Relaxed structures: amorphous Ti58Si31Zr11

A learned potential made each cell by melting and quenching, and DFT then relaxed it at 0 K.

A cell of the glass, with its volume free (31 Si, 58 Ti and 11 Zr atoms), relaxed in r2SCAN:
100
Lattice="11.8219 0 0 0 11.8219 0 0 0 11.8219" pbc="T T T"
Zr 2.922 7.878 0.012
Ti 2.074 0.916 0.24
Si 5.46 6.859 0.196
Si 4.285 2.266 0.254
Si 0.311 2.957 0.301
Zr 11.224 0.38 0.887
Ti 9.84 4.057 0.913
Si 8.665 11.363 0.906
Ti 9.7 7.108 0.966
Si 0.258 8.342 1.122
Zr 7.047 9.09 1.094
Ti 6.327 0.769 1.249
Si 7.558 3.11 1.421
Ti 0.354 5.699 1.567
Ti 4.385 10.425 1.566
Ti 2.437 3.39 1.7
Ti 3.475 5.775 1.785
Ti 1.622 10.5 1.981
Ti 5.215 3.758 2.067
Zr 7.049 6.112 2.357
Si 4.71 7.942 2.419
Ti 10.432 10.033 2.479
Ti 9.22 1.507 2.59
Si 1.336 1.186 2.736
Ti 3.919 1.251 2.71
Ti 11.429 3.228 2.938
Si 9.887 5.504 2.966
Ti 1.994 7.643 3.159
Si 8.501 8.434 3.301
Si 1.774 5.009 3.644
Ti 11.057 7.642 3.602
Ti 8.048 11.015 3.591
Ti 6.654 1.91 3.734
Si 5.523 11.333 3.67
Ti 8.712 3.651 4.188
Ti 3.374 9.579 4.186
Ti 11.269 0.429 4.374
Si 0.761 9.814 4.353
Si 6.152 4.421 4.542
Ti 4.41 6.421 4.492
Ti 6.086 8.93 4.486
Ti 3.84 3.478 4.592
Ti 1.274 2.728 4.829
Ti 2.468 0.209 4.925
Ti 11.32 5.259 5.07
Zr 7.917 6.374 5.092
Ti 10.118 9.711 5.132
Si 8.651 1.119 5.185
Si 4.81 1.221 5.296
Ti 0.792 7.703 5.886
Ti 10.502 2.467 6.114
Ti 2.162 5.449 6.121
Si 10.112 7.335 6.216
Ti 6.733 11.495 6.153
Ti 7.987 8.924 6.529
Si 3.983 10.389 6.467
Si 9.352 4.631 6.737
Si 5.938 7.423 6.684
Zr 6.834 2.859 6.765
Ti 3.458 7.843 6.906
Ti 4.744 5.184 7.036
Ti 10.09 11.588 7.038
Ti 1.064 1.416 7.149
Zr 1.104 10.482 7.084
Si 2.742 3.35 7.276
Ti 3.83 0.82 7.624
Ti 0.157 3.73 7.904
Ti 8.038 6.499 8.046
Ti 11.344 6.089 8.09
Ti 5.732 9.772 8.196
Zr 10.357 8.853 8.414
Si 8.094 10.643 8.36
Si 6.204 0.697 8.541
Ti 8.702 1.384 8.495
Si 1.217 8.12 8.485
Si 4.718 3.026 8.718
Ti 2.375 5.772 8.862
Si 6.436 4.67 8.985
Ti 3.212 9.589 9.104
Ti 9.047 3.94 9.199
Ti 5.197 7.137 9.303
Si 2.068 0.139 9.369
Zr 11.441 1.557 9.746
Zr 2.343 2.848 10.04
Ti 7.71 8.524 9.984
Si 9.649 6.704 10.069
Ti 9.824 11.263 10.103
Ti 4.502 0.273 10.448
Ti 11.376 4.669 10.418
Ti 0.538 10.052 10.472
Ti 6.484 2.493 10.577
Ti 0.254 7.198 10.679
Ti 7.111 11.32 10.679
Si 5.222 9.458 10.763
Ti 4.481 4.772 10.883
Zr 7.547 5.401 11.249
Ti 8.958 1.849 11.329
Si 1.983 5.289 11.409
Ti 9.965 9.25 11.545
Si 2.805 10.46 11.463

A cell of the glass, with its volume free (31 Si, 58 Ti and 11 Zr atoms), relaxed in r2SCAN:
100
Lattice="11.8374 0 0 0 11.8374 0 0 0 11.8374" pbc="T T T"
Ti 5.034 4.884 0.107
Si 3.507 2.651 0.237
Ti 6.516 7.306 0.188
Ti 3.334 11.691 0.204
Zr 0.771 2.163 0.669
Si 7.774 5.067 0.732
Si 8.087 11.645 0.791
Zr 5.689 1.08 1.079
Ti 4.194 9.213 1.13
Ti 8.737 2.223 1.324
Zr 9.875 6.71 1.31
Ti 10.735 11.63 1.292
Ti 2.333 4.747 1.62
Si 11.449 4.41 1.785
Ti 1.565 7.54 1.919
Ti 8.645 9.444 2.135
Ti 1.475 10.562 2.072
Ti 4.321 6.592 2.398
Si 6.143 8.505 2.428
Si 11.186 8.947 2.452
Zr 5.874 3.745 2.629
Si 3.885 11.257 2.682
Ti 3.162 1.89 2.755
Ti 7.287 6.333 2.912
Si 8.846 0.131 2.959
Ti 9.146 4.315 2.954
Si 0.721 0.96 3.159
Ti 6.455 10.896 3.17
Ti 10.327 2.057 3.591
Ti 11.472 6.32 3.716
Si 3.469 4.193 3.979
Ti 0.899 3.495 4.075
Ti 11.029 10.98 4.064
Ti 7.501 1.97 4.157
Ti 2.155 6.361 4.338
Si 0.975 8.936 4.323
Zr 3.868 8.948 4.265
Ti 4.896 0.727 4.599
Si 9.132 6.195 4.705
Ti 7.08 8.443 4.746
Si 7.431 4.37 4.882
Ti 9.963 8.604 4.917
Ti 2.155 11.393 4.878
Zr 5.244 5.962 5.095
Ti 8.359 10.916 5.232
Si 2.737 2.103 5.489
Ti 11.696 1.112 5.801
Ti 5.172 3.062 5.783
Si 5.686 10.404 5.846
Ti 9.892 3.99 5.925
Si 9.196 1.552 6.041
Si 0.295 5.214 5.973
Ti 2.661 4.676 6.485
Ti 6.847 0.838 6.605
Si 3.397 7.098 6.555
Ti 11.714 10.098 6.572
Ti 0.928 7.651 6.727
Ti 7.616 6.17 6.871
Ti 10.22 6.797 7.041
Si 8.289 8.806 6.981
Ti 3.022 9.578 7.097
Ti 5.531 8.173 7.346
Ti 7.35 3.349 7.436
Si 1.586 11.8 7.443
Zr 4.292 0.388 7.488
Ti 0.974 2.643 7.511
Ti 9.546 11.384 7.607
Si 3.545 2.949 7.962
Ti 5.011 5.166 7.984
Si 9.246 4.743 8.396
Ti 9.886 2.266 8.475
Ti 11.779 5.005 8.51
Zr 6.858 10.605 8.509
Ti 10.066 9.071 8.787
Ti 2.642 7.291 8.983
Ti 1.16 9.787 9.129
Ti 11.568 0.306 9.205
Si 0.054 7.385 9.225
Ti 7.313 7.957 9.315
Ti 5.33 2.595 9.668
Zr 2.465 1.166 9.795
Ti 7.087 4.993 9.831
Si 0.191 2.967 9.965
Si 4.996 6.754 9.993
Ti 4.397 9.376 9.966
Zr 2.677 4.4 10.057
Si 5.161 0.057 10.235
Ti 9.618 6.542 10.154
Ti 7.66 1.134 10.298
Ti 9.364 10.942 10.543
Si 10.231 1.546 11.104
Ti 9.741 4.028 11.089
Ti 0.365 5.635 11.333
Si 8.692 8.595 11.367
Si 0.856 11.315 11.424
Si 2.243 9.327 11.51
Si 6.882 3.123 11.632
Zr 11.423 8.828 11.562
Ti 6.507 10.111 11.596
Ti 3.047 6.867 11.706

A cell of the glass, with its volume free (31 Si, 58 Ti and 11 Zr atoms), relaxed in r2SCAN:
100
Lattice="11.8329 0 0 0 11.8329 0 0 0 11.8329" pbc="T T T"
Zr 8.246 10.433 0.248
Ti 9.953 6.969 0.293
Ti 2.776 11.677 0.333
Ti 5.569 6.364 0.479
Si 0.413 5.364 0.688
Ti 2.843 9.159 0.781
Ti 11.535 11.391 0.792
Ti 2.209 3.22 1.031
Si 4.613 1.278 1.246
Ti 11.229 2.726 1.32
Ti 5.087 3.784 1.364
Zr 2.922 6.251 1.401
Ti 0.481 8.187 1.793
Si 1.296 1.098 1.901
Ti 8.179 2.969 1.863
Ti 9.789 4.981 2.039
Si 9.558 0.654 2.105
Si 7.025 5.226 2.216
Ti 7.492 7.755 2.244
Si 4.855 8.089 2.284
Ti 4.926 10.647 2.276
Ti 6.856 0.946 2.514
Ti 10.123 9.964 2.732
Si 10.038 7.396 2.856
Si 7.468 10.235 3.081
Ti 1.571 10.61 3.146
Si 3.242 4.048 3.182
Zr 0.799 5.688 3.484
Ti 0.911 2.935 3.649
Ti 4.969 5.936 3.642
Ti 2.669 8.292 3.58
Ti 11.557 0.418 3.753
Zr 3.375 1.257 3.759
Ti 10.054 2.81 3.962
Ti 5.44 3.108 4.262
Ti 11.754 8.292 4.392
Ti 7.612 4.3 4.459
Si 3.773 10.482 4.624
Si 7.689 1.859 4.814
Si 7.185 6.817 4.78
Ti 6.079 11.668 4.818
Ti 5.457 8.606 4.882
Ti 9.054 11.639 4.912
Ti 8.715 8.858 4.95
Zr 9.795 5.92 5.072
Si 3.247 6.739 5.493
Zr 2.788 4.084 5.846
Si 11.761 4.207 5.803
Si 2.073 11.679 5.823
Zr 11.567 10.253 6.002
Ti 0.325 1.704 6.177
Si 4.681 1.667 6.309
Ti 0.771 6.591 6.442
Ti 9.411 2.878 6.52
Ti 5.52 5.73 6.467
Ti 2.564 9.079 6.558
Si 6.882 9.983 6.604
Si 6.586 3.119 6.741
Si 10.338 7.857 6.849
Si 7.972 5.042 7.026
Si 10.218 0.407 7.175
Ti 7.583 0.571 7.289
Ti 4.476 11.02 7.254
Ti 7.747 7.552 7.356
Si 5.125 8.357 7.655
Ti 9.154 9.942 7.661
Ti 2.663 1.771 7.801
Ti 10.314 5.26 7.85
Ti 1.073 3.917 8.214
Zr 3.004 6.514 8.23
Ti 1.147 11.379 8.155
Ti 4.382 3.874 8.278
Ti 0.531 8.721 8.515
Ti 5.511 1.37 8.823
Ti 10.737 2.233 8.864
Si 0.425 6.154 9.135
Zr 7.936 3.198 9.183
Ti 6.878 9.761 9.277
Si 8.507 5.891 9.528
Ti 5.883 6.526 9.451
Ti 3.395 9.389 9.47
Si 3.284 0.079 9.567
Ti 9.769 8.046 9.599
Zr 10.415 11.215 9.787
Si 7.726 0.371 9.925
Zr 0.896 1.545 10.615
Si 5.518 4.18 10.619
Ti 10.668 4.432 10.649
Si 1.141 10.292 10.624
Ti 2.738 4.796 10.653
Ti 3.834 2.24 10.798
Si 3.667 7.247 10.797
Ti 1.101 7.522 11.031
Ti 5.367 11.433 11.07
Si 7.625 7.746 11.242
Ti 9.445 1.688 11.45
Ti 6.666 2.017 11.646
Si 10.889 9.219 11.62
Ti 7.831 4.8 11.707
Ti 5.468 8.955 11.721

A cell of the glass, with its volume free (31 Si, 58 Ti and 11 Zr atoms), relaxed in r2SCAN:
100
Lattice="11.8497 0 0 0 11.8497 0 0 0 11.8497" pbc="T T T"
Si 0.046 2.354 0.012
Ti 6.238 7.179 0.019
Ti 7.236 11.321 0.043
Ti 2.5 1.077 0.342
Zr 11.297 5.254 0.438
Zr 7.301 2.369 0.587
Si 5.561 4.631 0.637
Si 4.994 0.807 0.719
Ti 3.09 4.047 0.988
Si 11.813 8.107 1.015
Ti 4.739 10.14 0.973
Ti 3.876 7.555 1.304
Si 9.154 0.234 1.529
Ti 9.371 7.591 1.627
Ti 11.843 0.341 1.697
Ti 7.935 4.927 1.783
Ti 10.045 2.808 1.85
Ti 1.792 6.203 1.887
Ti 7.938 9.713 1.997
Ti 1.352 2.614 2.266
Ti 1.86 9.315 2.328
Si 6.891 7.32 2.361
Ti 5.064 2.798 2.451
Ti 6.395 0.093 2.712
Ti 10.766 10.016 2.688
Ti 3.443 0.176 2.96
Si 10.169 5.49 3.043
Ti 5.083 5.625 2.986
Si 7.695 2.326 3.296
Ti 0.058 7.393 3.525
Si 3.101 4.103 3.663
Zr 5.27 8.973 3.7
Si 11.482 1.965 3.935
Ti 9.37 0.447 4.111
Ti 0.591 4.559 4.054
Ti 2.979 7.108 4.054
Ti 0.801 11.415 4.27
Si 6.829 4.257 4.386
Ti 8.049 6.583 4.4
Si 7.613 10.305 4.416
Si 2.868 9.85 4.538
Ti 9.503 3.638 4.586
Zr 9.781 8.868 5.045
Ti 5.054 2.396 5.221
Si 6.622 0.395 5.282
Zr 2.082 2.065 5.331
Si 5.423 6.726 5.441
Ti 10.615 5.96 5.645
Ti 0.852 8.944 5.781
Si 1.364 6.426 5.896
Ti 3.544 4.908 6.092
Ti 7.764 2.461 6.169
Si 10.965 10.998 6.159
Zr 4.232 11.249 6.315
Ti 10.817 1.709 6.396
Ti 3.619 8.249 6.495
Zr 6.918 8.757 6.525
Ti 8.559 11.334 6.668
Ti 7.338 5.255 6.805
Si 8.978 7.175 7.068
Si 9.643 3.936 7.165
Zr 0.639 4.272 7.314
Ti 1.397 11.245 7.314
Si 5.545 3.55 7.66
Ti 6.161 0.974 7.751
Ti 3.452 1.83 7.85
Ti 11.709 7.395 7.895
Ti 9.902 9.332 8.001
Si 0.884 1.756 8.084
Ti 5.068 6.432 8.206
Si 8.789 1.264 8.35
Si 5.289 9.48 8.401
Ti 2.382 6.546 8.454
Si 3.429 4.313 8.603
Ti 2.671 9.386 8.735
Ti 10.781 11.769 8.739
Ti 7.823 3.372 9.008
Ti 9.645 5.603 9.042
Ti 7.472 7.572 9.246
Ti 7.842 10.703 9.234
Ti 10.892 3.02 9.447
Si 0.316 9.682 9.428
Si 0.285 5.549 9.687
Zr 4.365 11.563 10.023
Si 6.975 1.153 10.09
Ti 0.963 0.387 10.229
Ti 1.769 3.4 10.286
Ti 6.706 5.105 10.316
Ti 10.568 7.753 10.444
Ti 4.028 8.147 10.399
Zr 4.804 2.794 10.499
Si 6.116 9.461 10.718
Ti 3.7 5.64 10.912
Ti 1.489 7.54 10.9
Ti 9.515 1.223 10.974
Si 9.111 3.899 11.228
Si 8.372 8.949 11.304
Si 8.69 6.331 11.352
Ti 2.069 10.152 11.542
Zr 10.61 10.351 11.637

A cell of the glass, with its volume free (31 Si, 58 Ti and 11 Zr atoms), relaxed in r2SCAN:
100
Lattice="11.8389 0 0 0 11.8389 0 0 0 11.8389" pbc="T T T"
Ti 1.146 3.518 0.224
Ti 4.729 11.461 0.171
Ti 0.776 0.626 0.326
Si 6.074 2.037 0.279
Ti 3.555 2.268 0.378
Ti 0.238 6.533 0.415
Si 10.587 4.266 0.526
Zr 5.041 8.311 0.729
Ti 3.056 5.414 0.774
Ti 7.788 0.274 1.116
Si 7.144 6.142 1.222
Ti 8.124 3.607 1.504
Ti 8.113 8.674 1.61
Ti 10.336 11.045 1.799
Si 2.871 0.07 1.898
Zr 1.326 9.677 1.88
Ti 11.071 2.274 2.018
Ti 9.66 6.103 2.073
Si 6.261 10.397 2.111
Si 10.656 8.446 2.216
Ti 5.403 3.777 2.303
Ti 2.067 2.436 2.529
Ti 5.201 0.87 2.564
Ti 0.367 4.726 2.558
Ti 5.006 6.311 2.711
Ti 2.539 7.394 2.695
Si 0.577 0.311 2.898
Si 8.847 1.603 2.931
Ti 4.015 9.77 3.058
Ti 2.887 4.955 3.789
Ti 7.504 5.57 3.789
Ti 8.258 10.872 3.809
Ti 6.377 8.567 3.923
Si 4.169 2.499 4.088
Ti 0.002 6.986 4.053
Zr 11.556 10.066 4.447
Ti 6.958 2.16 4.461
Ti 0.561 2.282 4.549
Zr 9.878 3.98 4.454
Ti 9.192 7.992 4.552
Si 5.623 11.168 4.573
Si 2.253 9.06 4.747
Ti 10.131 0.775 4.839
Zr 2.672 11.837 4.794
Si 4.108 7.109 4.98
Si 0.564 4.808 5.272
Ti 5.095 4.483 5.401
Ti 2.66 3.37 5.806
Si 7.43 4.196 6.078
Si 8.969 5.954 6.093
Ti 6.516 6.872 6.055
Si 7.597 9.272 6.136
Ti 7.496 0.025 6.329
Ti 4.77 1.277 6.27
Si 0.226 0.327 6.397
Si 8.852 2.241 6.402
Ti 1.725 7.124 6.409
Si 11.201 8.239 6.457
Zr 4.682 9.453 6.52
Ti 9.898 10.486 6.641
Ti 11.392 2.836 6.938
Ti 1.434 10.057 7.098
Ti 11.212 5.826 7.301
Ti 3.925 6.107 7.48
Ti 2.045 1.781 7.714
Ti 6.704 2.3 7.724
Si 4.327 3.414 7.716
Si 1.595 4.511 7.786
Si 3.452 11.522 7.866
Ti 9.144 4.182 8.137
Zr 8.989 7.585 8.229
Si 5.788 11.707 8.165
Si 6.002 7.804 8.404
Ti 9.229 0.887 8.582
Zr 6.356 5.121 8.641
Si 2.8 8.326 8.643
Ti 7.546 9.98 8.702
Ti 0.216 8.477 9.009
Si 10.063 9.995 9.034
Zr 11.826 0.237 9.155
Ti 1.652 6.211 9.601
Ti 4.63 1.694 9.651
Zr 11.651 3.609 9.696
Si 10.926 6.324 9.782
Ti 4.863 9.799 9.751
Ti 3.265 4.158 10.011
Si 7.569 3.056 10.093
Ti 2.38 11.059 10.178
Ti 7.11 0.474 10.251
Si 2.022 1.842 10.251
Ti 4.338 6.761 10.275
Ti 7.07 7.609 10.712
Zr 8.725 5.39 10.934
Ti 9.359 11.018 11.109
Ti 2.309 8.397 11.242
Ti 10.036 8.317 11.298
Si 0.122 10.108 11.254
Ti 9.612 1.946 11.363
Si 6.928 10.064 11.45
Ti 5.647 4.618 11.551

A cell of the glass, with its volume free (31 Si, 58 Ti and 11 Zr atoms), relaxed in r2SCAN:
100
Lattice="11.8161 0 0 0 11.8161 0 0 0 11.8161" pbc="T T T"
Ti 4.242 6.106 0.025
Zr 10.04 5.668 0.358
Si 9.476 10.239 0.4
Ti 1.299 7.773 0.573
Si 10.091 2.919 0.664
Si 3.182 3.69 0.676
Ti 0.195 10.489 0.661
Ti 4.356 1.23 0.752
Ti 8.052 8.031 0.762
Ti 7.487 2.797 0.864
Ti 0.626 3.662 1.004
Ti 5.475 9.348 1.083
Ti 2.822 10.302 1.323
Si 10.706 8.188 1.43
Ti 1.858 1.31 1.528
Ti 7.26 11.308 1.607
Ti 5.434 4.188 1.72
Si 7.929 5.315 1.962
Ti 11.139 1.074 2.103
Si 3.5 7.89 2.12
Ti 5.817 6.826 2.306
Si 0.089 5.91 2.361
Ti 2.68 5.518 2.585
Si 6.048 1.631 2.682
Ti 8.644 1.424 3.115
Ti 3.376 2.836 3.148
Si 7.349 8.982 3.125
Zr 9.841 10.227 3.073
Si 1.174 11.266 3.136
Ti 10.013 3.85 3.181
Ti 3.965 0.121 3.385
Zr 1.103 8.441 3.361
Zr 9.428 6.96 3.519
Ti 0.818 3.59 3.624
Ti 7.241 3.861 3.853
Si 4.788 4.921 4.159
Zr 4.828 9.38 4.202
Si 10.931 1.731 4.638
Ti 6.86 11.674 4.601
Ti 5.079 2.317 4.937
Ti 0.338 5.979 4.993
Zr 6.701 6.919 4.961
Ti 3.548 6.999 5.116
Ti 1.862 1.356 5.192
Ti 2.38 10.394 5.243
Ti 11.584 10.813 5.21
Si 10.98 8.368 5.277
Si 9.293 11.787 5.297
Ti 2.549 4.207 5.519
Si 8.989 4.983 5.519
Ti 8.554 9.221 5.603
Ti 8.671 2.383 5.941
Si 4.291 0.082 6.136
Ti 11.375 3.737 6.202
Zr 6.305 4.292 6.545
Si 6.237 9.934 6.493
Ti 1.445 8.139 6.6
Si 6.443 1.396 6.797
Ti 11.246 0.891 7.131
Ti 10.315 6.784 7.131
Si 3.908 5.54 7.335
Si 7.766 6.396 7.36
Ti 5.41 7.614 7.393
Si 0.995 10.527 7.476
Si 1.438 2.567 7.61
Ti 3.678 9.748 7.64
Ti 8.352 11.502 7.63
Ti 10.57 9.378 7.734
Zr 4.144 2.731 7.824
Ti 9.128 4.255 7.984
Ti 1.317 5.118 8.023
Ti 7.807 8.876 8.249
Ti 2.575 0.336 8.498
Ti 5.759 11.389 8.536
Si 9.517 1.775 8.724
Si 0.593 7.443 8.87
Ti 7.034 2.167 9.08
Ti 5.944 5.432 9.167
Ti 3.207 7.309 9.205
Ti 11.48 3.242 9.517
Si 10.732 5.67 9.497
Si 3.497 4.788 9.643
Ti 10.551 11.126 9.587
Ti 8.409 6.69 9.787
Si 4.424 1.258 9.969
Ti 1.444 9.702 9.962
Ti 2.227 2.648 10.343
Ti 8.63 3.835 10.383
Ti 5.852 7.992 10.434
Zr 10.487 8.335 10.539
Ti 7.566 10.136 10.603
Ti 4.488 10.565 10.556
Ti 5.358 3.419 10.924
Zr 1.24 5.533 10.92
Si 2.329 0.069 11.125
Si 6.349 0.581 11.156
Ti 0.019 1.2 11.153
Zr 8.999 0.882 11.266
Si 3.478 8.511 11.413
Si 6.859 5.571 11.619
